Relaxed structures: Fm-3m Pt(100) on P63/mmc PdTe(10-10)

6 cells of Pt(100) on 2 of PdTe(10-10), with [011] along [0001]; the film is strained by +2.6% and −0.1% in the plane and −2.1% along its normal. The learned potential PET-MAD placed the film on the substrate, for up to three pairs of terminations. DFT then relaxed up to 6 Å on each side of the interface, with the rest of the substrate held and the rest of the film rigid, and the same atoms of each slab alone.

The strained slab of Fm-3m Pt(100) alone (Pt36), relaxed in r2SCAN+rVV10:
36
Lattice="0 5.7084 0 -8.3402 0 0 0 0 23.04" pbc="T T F"
Pt -7.678 2.844 6.779
Pt -4.899 2.845 6.779
Pt -2.119 2.845 6.779
Pt -7.678 5.699 6.779
Pt -4.899 5.699 6.779
Pt -2.118 5.699 6.779
Pt -6.288 1.417 8.663
Pt -3.508 1.417 8.663
Pt -0.728 1.417 8.662
Pt -6.288 4.271 8.663
Pt -3.508 4.272 8.662
Pt -0.728 4.271 8.662
Pt -7.679 2.844 10.57
Pt -4.899 2.844 10.57
Pt -2.119 2.844 10.57
Pt -7.679 5.698 10.57
Pt -4.899 5.698 10.57
Pt -2.119 5.698 10.57
Pt -6.289 1.417 12.479
Pt -3.509 1.417 12.479
Pt -0.729 1.417 12.479
Pt -6.289 4.271 12.479
Pt -3.509 4.271 12.479
Pt -0.729 4.271 12.479
Pt -7.678 2.844 14.4
Pt -4.898 2.844 14.4
Pt -2.118 2.844 14.4
Pt -7.678 5.698 14.4
Pt -4.898 5.698 14.4
Pt -2.118 5.698 14.4
Pt -6.287 1.419 16.273
Pt -3.506 1.419 16.273
Pt -0.726 1.419 16.273
Pt -6.287 4.273 16.273
Pt -3.506 4.273 16.273
Pt -0.726 4.273 16.273
